Relaxed structures: Si0.5625Ge0.4375/Ge on Si(001)

Each layer is strained to the substrate's lattice, and an alloy is one quasirandom cell.

A superlattice of the two layers (Ge67Si29), relaxed in r2SCAN:
96
Lattice="7.682 0 0 0 7.682 0 0 0 34.1767" pbc="T T T"
Si 7.679 0.002 0.718
Ge 0.019 3.838 0.713
Ge 3.822 3.845 0.723
Si 3.845 7.678 0.727
Si 5.765 0.005 2.083
Si 1.916 3.861 2.127
Si 1.917 7.663 2.062
Ge 5.766 3.834 2.161
Ge 1.921 1.902 3.484
Si 5.762 1.869 3.515
Si 1.895 5.781 3.461
Si 5.787 5.81 3.483
Si 0.002 5.799 4.848
Si 3.857 1.882 4.878
Si 7.667 1.882 4.876
Ge 3.839 5.801 4.852
Ge 7.673 3.847 6.223
Si 3.821 0.021 6.28
Ge 3.85 3.818 6.253
Si 0.02 7.675 6.252
Si 1.913 7.664 7.631
Ge 5.769 0.004 7.658
Ge 5.771 3.837 7.718
Ge 1.912 3.858 7.686
Si 1.92 5.806 9.045
Ge 1.889 1.872 9.074
Si 5.789 1.902 9.101
Si 5.762 5.78 9.072
Ge 3.859 1.881 10.49
Si 7.663 1.882 10.489
Ge 0.003 5.805 10.457
Ge 3.837 5.805 10.458
Si 7.674 0.021 11.897
Ge 0.021 3.822 11.86
Ge 3.818 3.852 11.889
Si 3.847 7.674 11.925
Si 1.911 7.668 13.25
Si 5.769 0.003 13.28
Ge 5.77 3.839 13.316
Si 1.91 3.859 13.288
Si 1.887 5.772 14.632
Ge 1.92 1.914 14.665
Si 5.763 1.888 14.687
Si 5.794 5.794 14.664
Si 3.861 1.913 16.048
Si 7.662 1.911 16.049
Si 0.006 5.772 16.029
Ge 3.835 5.772 16.014
Ge 3.845 3.824 17.448
Ge 7.679 3.844 17.43
Ge 0.003 7.679 17.449
Ge 3.838 0.022 17.468
Ge 1.916 0.004 18.916
Ge 1.916 3.838 18.896
Ge 5.766 3.844 18.902
Ge 5.766 7.68 18.913
Ge 1.917 1.926 20.365
Ge 5.765 1.924 20.362
Ge 1.92 5.757 20.36
Ge 5.763 5.759 20.365
Ge 0 1.921 21.822
Ge 3.842 1.921 21.817
Ge 0.001 5.761 21.82
Ge 3.84 5.761 21.818
Ge 3.841 0 23.274
Ge 0 3.842 23.277
Ge 3.841 3.841 23.275
Ge 0.001 7.681 23.276
Ge 1.921 0 24.732
Ge 5.761 -0.001 24.732
Ge 1.921 3.84 24.731
Ge 5.761 3.841 24.731
Ge 1.921 1.921 26.187
Ge 5.762 1.921 26.187
Ge 1.921 5.76 26.188
Ge 5.762 5.76 26.187
Ge 0 1.922 27.643
Ge 3.841 1.922 27.643
Ge 0 5.759 27.644
Ge 3.842 5.759 27.644
Ge -0.001 0 29.095
Ge 3.842 0 29.094
Ge 0.001 3.84 29.105
Ge 3.841 3.84 29.104
Ge 1.922 7.68 30.545
Ge 5.761 0 30.55
Ge 1.922 3.841 30.565
Ge 5.761 3.84 30.562
Ge 1.925 1.908 32.009
Ge 5.758 1.913 32.014
Ge 1.921 5.773 32.013
Ge 5.762 5.768 32.01
Ge 0.003 1.889 33.462
Ge 3.838 1.892 33.475
Ge 3.844 5.79 33.467
Ge 7.68 5.789 33.467
